Relaxed structures: In0.375Al0.1875Ga0.4375As/GaAs0.875Sb0.125 on InP(001)

Each layer is strained to the substrate's lattice, and an alloy is one quasirandom cell.

A superlattice of the two layers (Al5As45Ga36In7Sb3), relaxed in r2SCAN:
96
Lattice="8.3226 0 0 0 8.3226 0 0 0 33.8863" pbc="T T T"
Al 0.015 4.186 0.668
Ga 4.144 4.175 0.655
Ga 4.115 8.306 0.75
Al 0.036 8.295 0.763
As 6.239 4.242 1.976
As 2.083 4.163 2.05
As 6.236 8.232 2.068
As 2.08 0 2.18
Ga 2.086 2.131 3.502
In 6.241 2.114 3.521
Ga 2.087 6.194 3.487
Ga 6.235 6.196 3.469
As 8.321 6.137 4.846
As 4.161 6.145 4.856
As 0.116 2.18 4.972
As 4.05 2.179 4.974
Al 0.031 4.199 6.374
Ga 4.123 4.201 6.379
In 0.042 8.281 6.378
In 4.121 8.285 6.388
As 6.243 4.166 7.693
As 2.074 4.273 7.817
As 6.245 0.006 7.885
As 2.079 8.217 8.008
In 2.078 2.131 9.384
In 6.242 2.14 9.375
Ga 2.082 6.196 9.386
In 6.245 6.192 9.371
As 0.105 6.208 10.862
As 4.063 6.208 10.855
As 4.163 2.105 10.969
As 8.317 2.104 10.981
Al 0.021 8.284 12.232
Ga 4.131 8.284 12.242
Al 0.029 4.192 12.296
Ga 4.122 4.193 12.304
As 6.241 4.274 13.603
As 6.242 8.205 13.565
As 2.074 8.319 13.637
As 2.074 4.162 13.716
In 6.243 2.071 15.04
Ga 2.084 6.273 15.05
Ga 2.083 2.047 15.053
Ga 6.235 6.247 15.072
As 0.019 6.266 16.443
As 4.141 6.265 16.441
As 0.105 2.058 16.513
As 4.059 2.057 16.51
Ga 0.111 4.18 17.805
Ga 4.05 4.178 17.798
Ga 0.025 8.307 17.889
Ga 4.137 8.307 17.885
Sb 6.238 4.167 19.236
As 2.085 4.183 19.282
As 2.085 8.301 19.29
As 6.238 8.321 19.251
Ga 2.089 2.076 20.642
Ga 6.234 1.998 20.696
Ga 2.082 6.247 20.687
Ga 6.241 6.33 20.713
As 0.009 2.067 22.018
As 4.153 2.065 22.062
As 0.004 6.258 22.07
As 4.158 6.26 22.078
Ga 0.012 0.027 23.418
Ga 8.32 4.137 23.4
Ga 4.166 4.16 23.432
Ga 4.151 0.003 23.458
As 2.061 0.017 24.795
As 6.264 0.017 24.804
As 2.063 4.147 24.791
As 6.262 4.144 24.799
Ga 6.336 6.24 26.146
Ga 1.994 6.256 26.123
Ga 2.073 2.068 26.191
Ga 6.25 2.083 26.216
As 0.015 2.073 27.588
As 4.146 2.066 27.585
Sb 4.15 6.248 27.598
As 0.019 6.253 27.591
Ga 0.081 4.155 28.948
Ga 0.006 0.012 29.002
Ga 4.066 4.056 29.022
Ga 4.161 0.095 29.078
As 2.066 0.028 30.416
As 6.26 0.028 30.432
As 2.058 4.133 30.438
Sb 6.252 4.142 30.453
Ga 2.054 2.063 31.846
Ga 2.081 6.259 31.773
Ga 6.271 1.983 31.929
Ga 6.244 6.348 31.877
As 4.144 2.046 33.234
As 0.038 6.275 33.207
As 4.128 6.276 33.196
As 0.021 2.046 33.293
